Relaxed point defects in HfGe2 (Cmcm)

Each is one defect in a periodic cell, named by the atoms that it adds and removes. Nearby atoms may have rearranged, and its site needn't be the most stable one. Unless it was free, the lattice is the bulk crystal's, which may come from another functional.

One Hf vacancy (Ge36Hf17), relaxed in r2SCAN:
53
Lattice="-5.6817 -7.5232 0 0 -15.0464 0 0 0 11.2397" pbc="T T T"
Ge -3.814 -18.901 0.937
Ge -1.882 -15.857 0.937
Hf -3.788 -13.459 0.937
Ge -1.867 -11.377 0.937
Ge 0 -8.481 0.937
Ge -3.8 -8.334 0.937
Hf -1.893 -5.936 0.937
Ge 0 -3.76 0.937
Ge -1.771 -14.098 2.733
Ge -3.911 -6.575 2.733
Hf -3.8 -16.687 2.792
Ge 0 -11.36 2.779
Ge -3.794 -11.282 2.799
Hf -1.881 -9.164 2.792
Ge 0 -6.69 2.804
Ge -1.888 -3.759 2.799
Hf 0 -1.594 2.828
Ge -3.787 -18.816 4.686
Ge -1.915 -15.883 4.655
Hf -3.787 -13.459 4.672
Hf 0 -13.452 4.695
Ge -1.895 -11.293 4.686
Ge -3.767 -8.36 4.655
Ge 0 -8.438 4.69
Hf -1.895 -5.935 4.672
Ge 0 -3.759 4.667
Hf -3.772 -16.654 6.556
Ge -1.906 -14.183 6.556
Ge -3.789 -11.286 6.556
Ge 0 -11.284 6.556
Hf -1.91 -9.131 6.556
Ge -3.775 -6.659 6.556
Ge 0 -6.619 6.556
Ge -1.893 -3.762 6.556
Hf 0 -1.596 6.556
Ge -3.787 -18.816 8.427
Hf -3.787 -13.459 8.441
Hf 0 -13.452 8.418
Ge -1.895 -11.293 8.427
Ge 0 -8.438 8.423
Hf -1.895 -5.935 8.441
Ge 0 -3.759 8.446
Ge -1.915 -15.883 8.458
Ge -3.767 -8.36 8.458
Hf -3.8 -16.687 10.321
Ge 0 -11.36 10.334
Ge -3.794 -11.282 10.314
Hf -1.881 -9.164 10.321
Ge 0 -6.69 10.309
Ge -1.888 -3.759 10.314
Hf 0 -1.594 10.285
Ge -1.771 -14.098 10.38
Ge -3.911 -6.575 10.38

One Ge vacancy (Ge35Hf18), relaxed in r2SCAN:
53
Lattice="-5.6817 -7.5232 0 0 -15.0464 0 0 0 11.2397" pbc="T T T"
Ge -3.807 -18.741 0.937
Ge -1.934 -15.902 0.937
Hf -3.756 -13.439 0.937
Hf 0 -13.414 0.937
Ge -1.875 -11.218 0.937
Ge -3.748 -8.379 0.937
Hf -1.925 -5.916 0.937
Ge 0 -3.777 0.937
Ge 0 -7.04 2.555
Ge -1.882 -14.135 2.822
Ge -3.798 -11.291 2.803
Ge 0 -11.226 2.804
Ge -3.8 -6.612 2.822
Ge -1.884 -3.767 2.803
Hf 0 -1.593 2.795
Hf -3.765 -16.622 2.857
Hf -1.917 -9.099 2.857
Ge -3.778 -18.805 4.681
Ge -1.881 -15.94 4.689
Hf -3.815 -13.463 4.663
Hf 0 -13.433 4.696
Ge -1.903 -11.282 4.681
Ge -3.801 -8.416 4.689
Ge 0 -8.344 4.691
Hf -1.866 -5.94 4.663
Ge 0 -3.779 4.667
Hf -3.79 -16.64 6.556
Ge -1.915 -14.141 6.556
Ge -3.789 -11.299 6.556
Ge 0 -11.274 6.556
Hf -1.892 -9.117 6.556
Ge -3.767 -6.617 6.556
Ge 0 -6.606 6.556
Ge -1.892 -3.776 6.556
Hf 0 -1.614 6.556
Ge -3.778 -18.805 8.432
Ge -1.881 -15.94 8.424
Hf 0 -13.433 8.417
Ge -1.903 -11.282 8.432
Ge -3.801 -8.416 8.424
Ge 0 -8.344 8.422
Ge 0 -3.779 8.446
Hf -3.815 -13.463 8.45
Hf -1.866 -5.94 8.45
Hf -3.765 -16.622 10.256
Ge -1.882 -14.135 10.291
Ge -3.798 -11.291 10.31
Ge 0 -11.226 10.309
Hf -1.917 -9.099 10.256
Ge -3.8 -6.612 10.291
Ge -1.884 -3.767 10.31
Hf 0 -1.593 10.318
Ge 0 -7.04 10.558
